Relaxed structures from a DFT study of GeEt4 adsorbed on hydroxylated α-Al2O3(0001), with 15.3 bridging OH per nm²

They can include metastable forms and reference structures, such as a clean host or a free molecule. Learned potentials proposed many of the starting structures, and made any amorphous part.

The free adsorbate (C8GeH20), relaxed in r2SCAN+rVV10:
29
C8GeH20
Ge 0.001 0.001 0
C 0.741 1.505 2.393
C 1.08 0.231 1.624
H -0.305 1.515 2.707
H 0.901 2.396 1.78
H 1.352 1.616 3.292
H 0.934 -0.65 2.255
H 2.135 0.226 1.333
C -2.232 -1.241 1.416
C -1.901 -0.083 0.479
H -1.675 -1.168 2.353
H -3.294 -1.271 1.671
H -1.978 -2.204 0.965
H -2.48 -0.158 -0.446
H -2.178 0.872 0.934
C 1.754 1.67 -1.637
C 0.297 1.52 -1.208
H 2.109 0.779 -2.161
H 1.898 2.52 -2.309
H 2.41 1.821 -0.777
H -0.052 2.426 -0.704
H -0.351 1.39 -2.08
C -0.266 -1.937 -2.171
C 0.528 -1.665 -0.895
H -1.336 -2.015 -1.965
H -0.135 -1.134 -2.9
H 0.042 -2.867 -2.653
H 0.404 -2.486 -0.182
H 1.598 -1.61 -1.111

A slab (Al49C8GeH41O84), relaxed in r2SCAN+rVV10 with the first 35 atoms held:
183
Lattice="12.5758 0 0 -6.2879 10.891 0 0 0 31" pbc="T T F"
Al 0.001 0 5
Al 8.085 1.556 5
Al 3.594 3.112 5
Al -0.897 4.668 5
Al 7.187 6.224 5
Al 2.696 7.78 5
Al -1.796 9.335 5
O 11.002 0.59 5.137
O 1.299 1.069 5.137
O 3.871 1.453 5.137
O 6.511 2.146 5.137
O 9.383 2.625 5.137
O -0.621 3.009 5.137
O 2.019 3.702 5.137
O 4.892 4.181 5.137
O 7.464 4.565 5.137
O -2.472 5.258 5.137
O 0.401 5.737 5.137
O 2.972 6.121 5.137
O 5.612 6.814 5.137
O -4.091 7.293 5.137
O -1.519 7.677 5.137
O 1.121 8.369 5.137
O 3.994 8.848 5.137
O 6.565 9.233 5.137
O -3.37 9.925 5.137
O -0.498 10.404 5.137
O 2.074 10.789 5.137
Al 5.391 1.038 6.002
Al 0.899 2.594 6.002
Al 8.984 4.149 6.002
Al 4.492 5.705 6.002
Al 0.001 7.261 6.002
Al -4.49 8.817 6.002
Al 3.594 10.373 6.002
Al 2.696 0.519 6.281
Al 10.78 2.075 6.281
Al 6.289 3.631 6.281
Al 1.797 5.187 6.281
Al -2.695 6.742 6.281
Al 5.39 8.298 6.282
Al 0.899 9.854 6.281
O 4.276 0.065 7.28
O 6.789 0.559 7.278
O 9.598 0.933 7.28
O -0.217 1.621 7.28
O 2.297 2.115 7.278
O 5.106 2.489 7.279
O 7.869 3.177 7.281
O 10.381 3.671 7.278
O 0.614 4.045 7.278
O 3.376 4.733 7.281
O 5.89 5.226 7.279
O 8.698 5.6 7.279
O -1.115 6.289 7.279
O 1.399 6.783 7.278
O 4.208 7.156 7.28
O 6.97 7.844 7.281
O -3.093 8.337 7.277
O -0.283 8.712 7.279
O 2.478 9.4 7.281
O 4.991 9.894 7.278
O -4.775 10.268 7.278
Al -0.898 4.667 8.148
Al -1.796 9.333 8.149
Al -6.288 10.889 8.15
Al 8.086 1.554 8.152
Al 3.594 3.11 8.151
Al 7.187 6.222 8.152
Al 2.696 7.778 8.152
Al 5.388 1.038 8.611
Al 0.894 2.594 8.61
Al 8.979 4.149 8.612
Al 4.488 5.705 8.613
Al -0.002 7.262 8.611
Al -4.495 8.817 8.611
Al 3.591 10.373 8.613
O 8.361 0.12 9.466
O 11.185 0.478 9.471
O 1.11 0.964 9.462
O 3.867 1.675 9.461
O 6.695 2.033 9.467
O 9.197 2.52 9.468
O -0.625 3.232 9.462
O 2.201 3.588 9.47
O 4.703 4.075 9.466
O 7.46 4.787 9.466
O -2.29 5.147 9.466
O 0.213 5.633 9.463
O 2.97 6.343 9.466
O 5.795 6.7 9.47
O 8.297 7.188 9.468
O -1.522 7.899 9.464
O 1.304 8.256 9.47
O 3.806 8.743 9.468
O 6.559 9.454 9.459
O -3.183 9.811 9.462
O -0.683 10.299 9.467
Al 2.695 0.516 10.378
Al 10.781 2.073 10.391
Al 6.287 3.627 10.388
Al 1.796 5.184 10.387
Al -2.696 6.741 10.387
Al 5.391 8.296 10.388
Al 0.9 9.852 10.388
Al 12.555 0.019 10.721
Al 8.063 1.576 10.723
Al 3.571 3.128 10.723
Al -0.924 4.688 10.716
Al 7.162 6.24 10.725
Al 2.673 7.798 10.725
Al -1.817 9.353 10.719
O -4.76 10.425 11.54
O 6.937 0.444 11.612
H 4.824 0.601 11.638
O 9.604 1.101 11.573
O -0.418 1.54 11.631
O 2.441 1.996 11.607
H 0.334 2.157 11.649
O 5.113 2.649 11.559
O 7.659 3.096 11.631
O -2.046 3.556 11.609
O 0.615 4.218 11.563
O 3.171 4.649 11.631
O 6.034 5.109 11.611
O 8.705 5.767 11.569
O -1.322 6.208 11.628
O 1.549 6.665 11.614
H -0.569 6.823 11.648
O 4.215 7.324 11.571
O 6.765 7.764 11.63
O -2.942 8.224 11.613
H 7.52 8.377 11.641
O -0.278 8.878 11.569
O 2.272 9.32 11.63
O 5.146 9.779 11.614
O -2.218 10.877 11.626
H 8.411 3.712 11.653
H 3.926 5.263 11.652
H 3.024 9.936 11.653
H 7.331 0.16 12.44
H 2.827 1.697 12.434
H -1.654 3.294 12.446
H 6.412 4.819 12.444
H 1.944 6.376 12.44
H -2.545 7.936 12.438
H 5.543 9.495 12.441
H 9.766 1.372 12.476
H 5.286 2.886 12.47
H 0.739 4.509 12.466
H 8.87 6.022 12.476
H 4.381 7.586 12.476
H -0.109 9.135 12.475
H -4.566 10.606 12.458
H 1.894 3.619 13.737
H 4.234 1.263 13.912
H 0.784 0.549 13.977
H -3.322 10.064 14.024
H -0.388 2.609 14.113
H 4.37 3.8 14.178
H -0.486 4.358 14.367
H -4.73 9.066 14.374
H 5.924 3.026 14.539
C -0.035 3.431 14.742
C 1.493 3.491 14.748
C -4.138 9.912 14.738
C 1.298 0.283 14.908
C 4.188 1.747 14.894
C 4.879 3.11 14.859
H 1.844 4.345 15.336
Ge 2.314 1.869 15.492
H 0.502 0.11 15.639
H 4.712 1.069 15.576
H -0.435 3.27 15.747
H -3.682 9.612 15.685
H 4.888 3.584 15.844
C 2.277 1.989 17.452
H 1.274 2.311 17.747
H 2.957 2.794 17.75
H 3.646 0.346 17.872
H -4.339 10.776 17.898
C 2.646 0.685 18.155
H 2.635 0.79 19.243

A slab (Al49C8GeH41O84), relaxed in r2SCAN+rVV10 with the first 35 atoms held:
183
Lattice="12.5758 0 0 -6.2879 10.891 0 0 0 31" pbc="T T F"
Al 0.001 0 5
Al 8.085 1.556 5
Al 3.594 3.112 5
Al -0.897 4.668 5
Al 7.187 6.224 5
Al 2.696 7.78 5
Al -1.796 9.335 5
O 11.002 0.59 5.137
O 1.299 1.069 5.137
O 3.871 1.453 5.137
O 6.511 2.146 5.137
O 9.383 2.625 5.137
O -0.621 3.009 5.137
O 2.019 3.702 5.137
O 4.892 4.181 5.137
O 7.464 4.565 5.137
O -2.472 5.258 5.137
O 0.401 5.737 5.137
O 2.972 6.121 5.137
O 5.612 6.814 5.137
O -4.091 7.293 5.137
O -1.519 7.677 5.137
O 1.121 8.369 5.137
O 3.994 8.848 5.137
O 6.565 9.233 5.137
O -3.37 9.925 5.137
O -0.498 10.404 5.137
O 2.074 10.789 5.137
Al 5.391 1.038 6.002
Al 0.899 2.594 6.002
Al 8.984 4.149 6.002
Al 4.492 5.705 6.002
Al 0.001 7.261 6.002
Al -4.49 8.817 6.002
Al 3.594 10.373 6.002
Al 2.696 0.519 6.282
Al 10.779 2.074 6.28
Al 6.289 3.631 6.281
Al 1.799 5.187 6.28
Al -2.694 6.744 6.281
Al 5.391 8.299 6.282
Al 0.898 9.854 6.281
O 4.276 0.066 7.279
O 6.789 0.558 7.275
O 9.596 0.932 7.278
O -0.217 1.622 7.282
O 2.296 2.116 7.278
O 5.106 2.489 7.276
O 7.869 3.179 7.278
O 10.383 3.669 7.278
O 0.613 4.044 7.28
O 3.378 4.733 7.279
O 5.894 5.23 7.278
O 8.702 5.602 7.278
O -1.112 6.287 7.282
O 1.399 6.78 7.281
O 4.209 7.157 7.279
O 6.971 7.848 7.282
O -3.091 8.339 7.278
O -0.283 8.71 7.279
O 2.478 9.398 7.281
O 4.991 9.894 7.279
O -4.776 10.272 7.281
Al 8.083 1.554 8.149
Al -0.899 4.665 8.147
Al 12.575 -0.001 8.154
Al 3.596 3.11 8.15
Al 7.192 6.228 8.153
Al 2.698 7.777 8.152
Al -1.796 9.335 8.152
Al 5.387 1.036 8.611
Al 0.896 2.594 8.607
Al 8.98 4.152 8.608
Al 4.499 5.708 8.609
Al -0.003 7.259 8.613
Al -4.491 8.824 8.617
Al 3.587 10.37 8.612
O 8.354 0.116 9.462
O 11.181 0.476 9.468
O 1.103 0.978 9.477
O 3.872 1.677 9.462
O 6.697 2.035 9.458
O 9.189 2.518 9.459
O -0.626 3.223 9.475
O 2.205 3.593 9.463
O 4.716 4.077 9.458
O 7.469 4.795 9.462
O -2.284 5.146 9.463
O 0.221 5.622 9.473
O 2.978 6.345 9.46
O 5.8 6.707 9.47
O 8.302 7.191 9.468
O -1.52 7.896 9.466
O 1.305 8.249 9.472
O 3.806 8.743 9.47
O 6.566 9.462 9.469
O -3.188 9.82 9.47
O -0.681 10.295 9.46
Al 2.694 0.536 10.416
Al 10.745 2.059 10.379
Al 6.306 3.639 10.385
Al 1.82 5.181 10.366
Al -2.689 6.741 10.394
Al 5.392 8.302 10.393
Al 0.896 9.847 10.389
Al 12.557 0.028 10.726
Al 8.04 1.571 10.722
Al 3.625 3.12 10.721
Al -0.92 4.677 10.709
Al 7.169 6.252 10.728
Al 2.671 7.794 10.726
Al -1.821 9.362 10.72
O 5.16 2.651 11.537
O 6.925 0.436 11.61
O 9.574 1.087 11.56
O 2.519 2.017 11.647
O 7.673 3.103 11.622
O 10.511 3.56 11.588
H 8.435 3.706 11.636
O 0.628 4.15 11.59
O 3.185 4.647 11.609
O 6.04 5.119 11.603
H 3.934 5.267 11.642
O 8.71 5.773 11.571
O -1.306 6.19 11.633
O 1.553 6.636 11.611
O 4.213 7.324 11.572
O 6.766 7.773 11.632
O -2.941 8.223 11.607
O -0.281 8.871 11.568
O 2.265 9.311 11.632
O 5.144 9.784 11.614
O -4.772 10.473 11.583
O -2.219 10.881 11.612
H 4.809 0.617 11.659
O -0.498 1.522 11.656
H 0.097 2.277 11.719
H 1.717 2.548 11.708
H -0.564 6.819 11.655
H 7.516 8.391 11.664
H 3.016 9.928 11.654
H 7.315 0.162 12.442
H 6.396 4.827 12.446
H 1.963 6.356 12.434
H 5.546 9.51 12.442
H 9.772 1.315 12.467
H 5.306 2.841 12.463
H -1.777 3.333 12.474
H 0.728 4.523 12.469
H 8.869 6.034 12.478
H 4.38 7.585 12.478
H -2.574 7.968 12.456
H -0.119 9.14 12.472
H -4.57 10.811 12.457
H 4.268 1.511 13.764
H 2.104 3.86 13.784
H 0.929 0.75 14.049
H -3.197 10.279 13.973
H -0.191 2.83 14.178
H 4.596 3.991 14.173
H 6.135 3.137 14.394
H -0.281 4.579 14.434
H -4.565 9.267 14.433
C -3.955 10.122 14.745
C 4.362 1.911 14.777
C 5.113 3.243 14.782
C 0.176 3.652 14.801
C 1.705 3.708 14.791
C 1.483 0.487 14.958
H 4.905 1.162 15.363
H 2.06 4.547 15.399
Ge 2.538 2.065 15.483
H 0.724 0.312 15.727
H -3.434 9.837 15.662
H -0.212 3.489 15.809
H 5.203 3.657 15.79
C 2.594 2.178 17.446
H 3.279 2.987 17.717
H 4.001 0.548 17.781
H 1.603 2.485 17.795
H 2.312 0.066 17.887
C 3.013 0.872 18.117
H 3.055 0.965 19.206

A slab (Al49C8GeH41O84), relaxed in r2SCAN+rVV10 with the first 35 atoms held:
183
Lattice="12.5758 0 0 -6.2879 10.891 0 0 0 31" pbc="T T F"
Al 0.001 0 5
Al 8.085 1.556 5
Al 3.594 3.112 5
Al -0.897 4.668 5
Al 7.187 6.224 5
Al 2.696 7.78 5
Al -1.796 9.335 5
O 11.002 0.59 5.137
O 1.299 1.069 5.137
O 3.871 1.453 5.137
O 6.511 2.146 5.137
O 9.383 2.625 5.137
O -0.621 3.009 5.137
O 2.019 3.702 5.137
O 4.892 4.181 5.137
O 7.464 4.565 5.137
O -2.472 5.258 5.137
O 0.401 5.737 5.137
O 2.972 6.121 5.137
O 5.612 6.814 5.137
O -4.091 7.293 5.137
O -1.519 7.677 5.137
O 1.121 8.369 5.137
O 3.994 8.848 5.137
O 6.565 9.233 5.137
O -3.37 9.925 5.137
O -0.498 10.404 5.137
O 2.074 10.789 5.137
Al 5.391 1.038 6.002
Al 0.899 2.594 6.002
Al 8.984 4.149 6.002
Al 4.492 5.705 6.002
Al 0.001 7.261 6.002
Al -4.49 8.817 6.002
Al 3.594 10.373 6.002
Al 2.696 0.519 6.281
Al 10.78 2.075 6.28
Al 6.289 3.631 6.281
Al 1.797 5.187 6.281
Al -2.694 6.743 6.281
Al 5.39 8.298 6.281
Al 0.899 9.854 6.281
O 4.275 0.066 7.281
O 6.789 0.559 7.278
O 9.598 0.933 7.279
O -0.217 1.621 7.28
O 2.297 2.115 7.277
O 5.106 2.489 7.279
O 7.868 3.177 7.281
O 10.382 3.67 7.277
O 0.615 4.045 7.278
O 3.377 4.733 7.281
O 5.89 5.227 7.278
O 8.699 5.6 7.279
O -1.114 6.289 7.28
O 1.399 6.783 7.278
O 4.208 7.156 7.279
O 6.97 7.845 7.281
O -3.092 8.338 7.278
O -0.283 8.712 7.279
O 2.479 9.4 7.28
O 4.992 9.894 7.278
O -4.775 10.268 7.278
Al 0.002 -0.001 8.15
Al -0.897 4.666 8.149
Al 8.086 1.554 8.151
Al 3.594 3.111 8.151
Al 7.187 6.222 8.152
Al 2.697 7.778 8.151
Al -1.795 9.334 8.151
Al 5.387 1.039 8.611
Al 0.896 2.594 8.61
Al 8.979 4.149 8.611
Al 4.49 5.706 8.612
Al -0.002 7.262 8.61
Al -4.494 8.817 8.611
Al 3.591 10.373 8.611
O 8.361 0.121 9.462
O 11.185 0.477 9.468
O 1.11 0.964 9.462
O 3.868 1.677 9.464
O 6.694 2.033 9.469
O 9.197 2.52 9.467
O -0.623 3.231 9.463
O 2.203 3.591 9.465
O 4.705 4.076 9.468
O 7.461 4.787 9.463
O -2.288 5.144 9.464
O 0.215 5.631 9.464
O 2.97 6.344 9.464
O 5.796 6.7 9.47
O 8.298 7.187 9.465
O -1.52 7.901 9.463
O 1.304 8.257 9.469
O 3.808 8.743 9.466
O 6.563 9.455 9.464
O -3.188 9.813 9.469
O -0.684 10.3 9.466
Al 2.693 0.518 10.387
Al 10.78 2.073 10.386
Al 6.289 3.628 10.388
Al 1.797 5.185 10.386
Al -2.694 6.74 10.382
Al 5.392 8.296 10.388
Al 0.901 9.853 10.386
Al 12.552 0.019 10.72
Al 8.063 1.576 10.722
Al 3.571 3.132 10.722
Al -0.921 4.685 10.718
Al 7.166 6.242 10.725
Al 2.674 7.799 10.722
Al -1.818 9.357 10.722
O 6.942 0.442 11.61
H 4.814 0.615 11.634
O 9.605 1.099 11.569
O -0.421 1.542 11.628
O 2.434 2.004 11.595
H 0.335 2.154 11.642
O 5.11 2.651 11.57
O 7.662 3.096 11.629
O -2.042 3.555 11.614
H 8.413 3.713 11.65
O 0.62 4.213 11.568
O 3.169 4.653 11.629
O 6.041 5.109 11.612
O 8.71 5.764 11.561
O -1.317 6.21 11.616
O 1.547 6.668 11.611
H -0.559 6.82 11.629
O 4.214 7.321 11.569
O 6.765 7.763 11.631
O -2.942 8.223 11.609
O -0.278 8.883 11.572
O 2.274 9.32 11.625
O 5.143 9.777 11.612
O -4.772 10.44 11.571
O -2.219 10.88 11.626
H 3.922 5.268 11.651
H 7.518 8.379 11.653
H 3.026 9.935 11.651
H 7.34 0.158 12.437
H -1.633 3.26 12.431
H 6.436 4.824 12.439
H 1.945 6.38 12.437
H -2.546 7.924 12.431
H 5.544 9.493 12.436
H 9.77 1.362 12.474
H 2.778 1.739 12.45
H 5.279 2.907 12.476
H 0.784 4.478 12.473
H 8.891 5.999 12.472
H 4.381 7.584 12.474
H -0.117 9.173 12.47
H -4.625 10.733 12.471
H -1.046 7.502 13.783
H -3.706 9.442 13.841
H -0.721 10.808 13.835
H 3.367 0.924 14.207
H -3.524 6.984 14.309
H 1.105 9.085 14.281
H 1.61 0.811 14.412
H -2.463 5.567 14.355
H 1.715 10.7 14.603
C 2.574 0.484 14.819
C -2.672 6.531 14.828
C -1.446 7.444 14.799
C -3.58 9.853 14.848
C 0.971 9.962 14.921
C -0.452 10.516 14.856
H -0.642 7.015 15.406
H 5.755 0.535 15.458
Ge -1.817 9.249 15.485
H -4.358 9.406 15.474
H 2.659 0.922 15.815
H -3.005 6.336 15.851
H 1.237 9.662 15.938
C -1.778 9.158 17.448
H -0.748 8.935 17.744
H 4.585 0.409 17.841
H -2.377 8.293 17.752
H -3.324 10.618 17.908
C -2.276 10.421 18.145
H -2.199 10.343 19.233

A slab (Al49C8GeH41O84), relaxed in r2SCAN+rVV10 with the first 35 atoms held:
183
Lattice="12.5758 0 0 -6.2879 10.891 0 0 0 31" pbc="T T F"
Al 0.001 0 5
Al 8.085 1.556 5
Al 3.594 3.112 5
Al -0.897 4.668 5
Al 7.187 6.224 5
Al 2.696 7.78 5
Al -1.796 9.335 5
O 11.002 0.59 5.137
O 1.299 1.069 5.137
O 3.871 1.453 5.137
O 6.511 2.146 5.137
O 9.383 2.625 5.137
O -0.621 3.009 5.137
O 2.019 3.702 5.137
O 4.892 4.181 5.137
O 7.464 4.565 5.137
O -2.472 5.258 5.137
O 0.401 5.737 5.137
O 2.972 6.121 5.137
O 5.612 6.814 5.137
O -4.091 7.293 5.137
O -1.519 7.677 5.137
O 1.121 8.369 5.137
O 3.994 8.848 5.137
O 6.565 9.233 5.137
O -3.37 9.925 5.137
O -0.498 10.404 5.137
O 2.074 10.789 5.137
Al 5.391 1.038 6.002
Al 0.899 2.594 6.002
Al 8.984 4.149 6.002
Al 4.492 5.705 6.002
Al 0.001 7.261 6.002
Al -4.49 8.817 6.002
Al 3.594 10.373 6.002
Al 2.696 0.519 6.281
Al 10.78 2.075 6.281
Al 6.289 3.631 6.281
Al 1.797 5.187 6.281
Al -2.694 6.742 6.281
Al 5.39 8.299 6.281
Al 0.899 9.854 6.281
O 4.275 0.066 7.28
O 6.789 0.56 7.278
O 9.598 0.933 7.28
O -0.216 1.622 7.281
O 2.298 2.115 7.278
O 5.106 2.489 7.28
O 7.869 3.177 7.281
O 10.382 3.67 7.278
O 0.615 4.045 7.28
O 3.377 4.733 7.281
O 5.89 5.227 7.278
O 8.7 5.601 7.279
O -1.114 6.288 7.28
O 1.4 6.782 7.278
O 4.208 7.156 7.279
O 6.97 7.845 7.28
O -3.092 8.339 7.277
O -0.283 8.712 7.278
O 2.479 9.401 7.28
O 4.992 9.895 7.279
O -4.774 10.268 7.279
Al 7.187 6.222 8.149
Al -1.794 9.334 8.149
Al 0.002 -0.001 8.15
Al 8.086 1.555 8.152
Al 3.594 3.111 8.152
Al -0.897 4.666 8.151
Al 2.696 7.778 8.151
Al 5.387 1.039 8.612
Al 0.896 2.595 8.612
Al 8.98 4.149 8.612
Al 4.489 5.705 8.612
Al -0.001 7.261 8.61
Al -4.493 8.818 8.61
Al 3.591 10.374 8.612
O 8.36 0.121 9.464
O 11.185 0.478 9.469
O 1.112 0.965 9.465
O 3.869 1.676 9.466
O 6.694 2.034 9.47
O 9.196 2.521 9.468
O -0.623 3.232 9.465
O 2.203 3.59 9.47
O 4.705 4.076 9.468
O 7.46 4.787 9.462
O -2.287 5.144 9.467
O 0.214 5.632 9.467
O 2.971 6.344 9.466
O 5.796 6.702 9.467
O 8.298 7.189 9.463
O -1.521 7.899 9.459
O 1.307 8.257 9.465
O 3.808 8.745 9.467
O 6.564 9.456 9.464
O -3.187 9.813 9.47
O -0.685 10.3 9.463
Al 2.696 0.517 10.388
Al 10.78 2.073 10.389
Al 6.289 3.629 10.39
Al 1.798 5.185 10.388
Al -2.693 6.741 10.382
Al 5.39 8.296 10.387
Al 0.9 9.852 10.384
Al 12.554 0.02 10.721
Al 8.062 1.576 10.725
Al 3.571 3.132 10.725
Al -0.92 4.686 10.723
Al 7.166 6.241 10.717
Al 2.673 7.8 10.723
Al -1.815 9.355 10.719
O 6.933 0.443 11.607
H 4.826 0.601 11.644
O 9.604 1.098 11.569
O -0.422 1.541 11.63
O 2.445 1.998 11.611
H 0.331 2.156 11.649
O 5.112 2.656 11.572
O 7.661 3.096 11.632
O -2.044 3.556 11.614
O 0.621 4.212 11.57
O 3.17 4.653 11.631
O 6.041 5.113 11.609
O 8.709 5.767 11.557
O -1.317 6.21 11.627
O 1.548 6.668 11.611
H -0.56 6.821 11.635
O 4.214 7.324 11.571
O 6.768 7.764 11.625
O -2.937 8.221 11.609
H 7.517 8.384 11.624
O -0.271 8.875 11.553
O 2.271 9.321 11.629
O 5.147 9.777 11.615
O -4.768 10.438 11.567
O -2.215 10.876 11.631
H 8.413 3.713 11.655
H 3.923 5.268 11.653
H 3.022 9.938 11.653
H 7.305 0.159 12.445
H 2.826 1.718 12.446
H -1.646 3.268 12.439
H 6.431 4.842 12.444
H 1.942 6.385 12.44
H -2.531 7.929 12.43
H 5.555 9.493 12.437
H 9.771 1.353 12.476
H 5.28 2.919 12.476
H 0.788 4.472 12.475
H 8.867 6.01 12.469
H 4.377 7.593 12.474
H -0.091 9.121 12.459
H -4.619 10.725 12.469
H -4.331 8.855 13.621
H -0.961 7.667 13.878
H 7.329 6.448 14.001
H -1.092 10.186 14.01
H -2.769 5.746 14.217
H 3.131 0.044 14.302
H 7.525 4.763 14.508
H 0.515 9.644 14.522
H 1.399 0.295 14.564
C -4.256 9.097 14.683
C 7.708 5.803 14.8
C -1.061 8.171 14.845
C -0.553 9.611 14.768
C -4.02 10.595 14.88
C -3.383 6.047 15.075
H 7.366 8.801 15.132
H -0.44 7.591 15.538
Ge -2.905 7.918 15.49
H 7.099 6.006 15.684
H -0.675 10.136 15.718
H -3.044 5.421 15.907
H -3.835 10.851 15.926
C -2.913 8.213 17.433
H -2.599 9.244 17.626
H 7.528 8.577 17.662
H 7.998 6.902 17.926
H -2.14 7.571 17.866
C -4.267 7.938 18.081
H -4.247 8.114 19.16

The free adsorbate (C8GeH20), relaxed in r2SCAN+rVV10:
29
C8GeH20
Ge -0.104 0.151 -0.194
C -0.195 -2.728 -0.808
C -1.065 -1.474 -0.754
H 0.259 -2.949 0.16
H 0.621 -2.615 -1.525
H -0.772 -3.607 -1.106
H -1.906 -1.62 -0.069
H -1.503 -1.277 -1.737
C -2.455 1.806 -0.695
C -0.963 1.718 -1.008
H -2.633 1.891 0.379
H -2.921 2.673 -1.17
H -2.989 0.918 -1.042
H -0.8 1.665 -2.089
H -0.446 2.617 -0.661
C 0.42 -0.862 2.507
C -0.169 0.334 1.761
H 1.461 -1.039 2.224
H 0.398 -0.718 3.59
H -0.135 -1.777 2.29
H -1.213 0.483 2.049
H 0.358 1.254 2.031
C 2.588 1.27 -0.365
C 1.77 0.048 -0.775
H 2.174 2.189 -0.787
H 2.606 1.392 0.72
H 3.625 1.197 -0.701
H 1.778 -0.073 -1.863
H 2.211 -0.864 -0.363
